Relaxed structures from a DFT study of a free-standing (110) film of 6 cation layers cut from tetragonal (P42/nmc) ZrO2; indexed on a 3.6 × 3.6 × 5.2 Å cell, with 2 × (O replaced by 2 F) on each face per 26 Å² cell

They can include metastable forms, forms that only their symmetry keeps from distorting, and reference structures, such as a clean host or a free molecule. Many lattices were held, and may come from another functional. Learned potentials proposed many of the starting structures, and made any amorphous part.

A film (8 F, 20 O and 12 Zr atoms), relaxed in r2SCAN+rVV10:
40
Lattice="5.0837 0 0 0 5.2038 0 0 0 29.3" pbc="T T F"
F 3.591 0.899 6.983
F 4.14 3.501 6.981
F 1.063 0.309 7.449
F 1.584 2.911 7.448
Zr 4.961 1.941 8.191
Zr 2.77 4.543 8.193
O 3.942 0.489 9.404
O 3.787 3.088 9.399
O 1.093 1.621 9.807
O 1.555 4.225 9.804
Zr 2.469 2.592 10.944
Zr 0.182 5.201 10.946
O 3.91 1.494 12.081
O 3.811 4.1 12.055
O 1.271 3.696 12.24
O 1.363 1.103 12.265
Zr 5.067 2.59 13.426
Zr 2.652 5.164 13.418
O 3.818 3.672 14.641
O 3.804 1.088 14.708
O 1.313 4.281 14.725
O 1.219 1.675 14.808
Zr 0.076 0.127 15.998
Zr 2.557 2.686 15.995
O 1.278 3.777 17.208
O 3.817 4.24 17.166
O 3.761 1.607 17.316
O 1.218 1.209 17.357
Zr 2.539 0.026 18.488
Zr 5.058 2.783 18.497
O 3.352 3.484 19.529
O 0.814 4.549 19.538
O 3.523 0.94 20.038
O 0.972 1.9 20.056
Zr 0.093 0.249 21.167
Zr 2.627 2.583 21.169
F 1.136 3.775 22.028
F 3.675 4.261 22.011
F 1.615 1.067 22.319
F 4.15 1.762 22.316

A film (8 F, 20 O and 12 Zr atoms), relaxed in r2SCAN+rVV10:
40
Lattice="5.0837 0 0 0 5.2038 0 0 0 29.2" pbc="T T F"
F 0.959 0.952 7
F 3.5 1.657 7.001
F 1.445 3.654 7.291
F 3.986 4.159 7.291
Zr 2.483 0.134 8.147
Zr 5.025 2.474 8.147
O 4.119 0.837 9.28
O 1.577 1.771 9.28
O 4.298 3.385 9.771
O 1.756 4.427 9.771
Zr 2.599 2.674 10.818
Zr 0.057 5.138 10.818
O 1.37 1.097 11.99
O 3.911 1.511 11.99
O 1.295 3.664 12.111
O 3.837 4.148 12.112
Zr 2.535 0.01 13.325
Zr 5.077 2.598 13.325
O 3.809 1.049 14.6
O 1.267 1.559 14.6
O 3.809 3.627 14.6
O 1.268 4.185 14.6
Zr 0.001 0.01 15.875
Zr 2.543 2.597 15.875
O 1.24 3.663 17.088
O 3.782 4.148 17.088
O 1.165 1.097 17.21
O 3.707 1.51 17.21
Zr 5.02 2.674 18.382
Zr 2.478 5.137 18.382
O 3.321 3.384 19.429
O 0.779 4.427 19.428
O 3.499 0.837 19.92
O 0.957 1.771 19.92
Zr 0.052 0.133 21.053
Zr 2.594 2.474 21.053
F 1.09 3.653 21.908
F 3.632 4.158 21.909
F 1.576 0.952 22.2
F 4.118 1.656 22.199

A film (8 F, 20 O and 12 Zr atoms), relaxed in r2SCAN+rVV10:
40
Lattice="5.0837 0 0 0 5.2038 0 0 0 29.4" pbc="T T F"
F 3.538 1.121 7.013
F 4.075 3.723 7.012
F 0.99 0.502 7.441
F 1.54 3.105 7.44
Zr 4.915 2.158 8.212
Zr 2.698 4.76 8.213
O 3.805 0.763 9.451
O 3.81 3.365 9.45
O 1.045 1.738 9.781
O 1.487 4.339 9.782
Zr 0.08 0.077 10.913
Zr 2.452 2.678 10.913
O 3.854 1.609 12.091
O 3.763 4.211 12.091
O 1.307 1.144 12.203
O 1.227 3.746 12.203
Zr 2.553 0.049 13.425
Zr 5.065 2.65 13.425
O 3.81 1.112 14.7
O 1.268 1.649 14.699
O 3.809 3.714 14.7
O 1.268 4.251 14.7
Zr 5.065 0.048 15.974
Zr 2.555 2.65 15.974
O 1.228 1.144 17.196
O 1.309 3.746 17.196
O 3.764 1.608 17.309
O 3.857 4.21 17.309
Zr 2.454 0.076 18.486
Zr 0.084 2.677 18.486
O 1.49 1.735 19.618
O 1.048 4.338 19.618
O 3.812 0.758 19.95
O 3.81 3.36 19.95
Zr 2.703 2.154 21.187
Zr 4.919 4.757 21.187
F 1.544 0.499 21.96
F 0.995 3.101 21.959
F 4.081 1.118 22.387
F 3.543 3.719 22.388

A film (8 F, 20 O and 12 Zr atoms), relaxed in r2SCAN+rVV10:
40
Lattice="5.0837 0 0 0 5.2038 0 0 0 29.7" pbc="T T F"
F 3.553 0.243 7.018
F 4.067 2.844 7.018
F 1.448 2.372 7.556
F 1.088 4.974 7.556
Zr 4.877 1.305 8.256
Zr 2.744 3.907 8.256
O 3.505 2.28 9.378
O 4.116 4.882 9.378
O 0.905 1.274 10
O 1.635 3.877 10.001
Zr 2.347 2.2 11.097
Zr 0.191 4.802 11.097
O 3.782 0.933 12.022
O 3.841 3.535 12.022
O 1.299 0.82 12.507
O 1.24 3.422 12.507
Zr 4.885 2.152 13.43
Zr 2.738 4.754 13.429
O 4.317 0.347 14.457
O 3.306 2.949 14.456
O 0.764 2.251 15.243
O 1.776 4.853 15.244
Zr 0.196 0.446 16.27
Zr 2.344 3.048 16.271
O 3.783 1.778 17.193
O 3.841 4.38 17.193
O 1.3 1.665 17.678
O 1.241 4.267 17.678
Zr 2.734 0.398 18.603
Zr 4.89 3 18.603
O 4.177 1.324 19.7
O 3.447 3.925 19.699
O 1.577 0.318 20.322
O 0.965 2.92 20.322
Zr 0.205 1.293 21.444
Zr 2.337 3.895 21.444
F 3.633 0.225 22.144
F 3.993 2.828 22.144
F 1.529 2.355 22.681
F 1.014 4.957 22.682
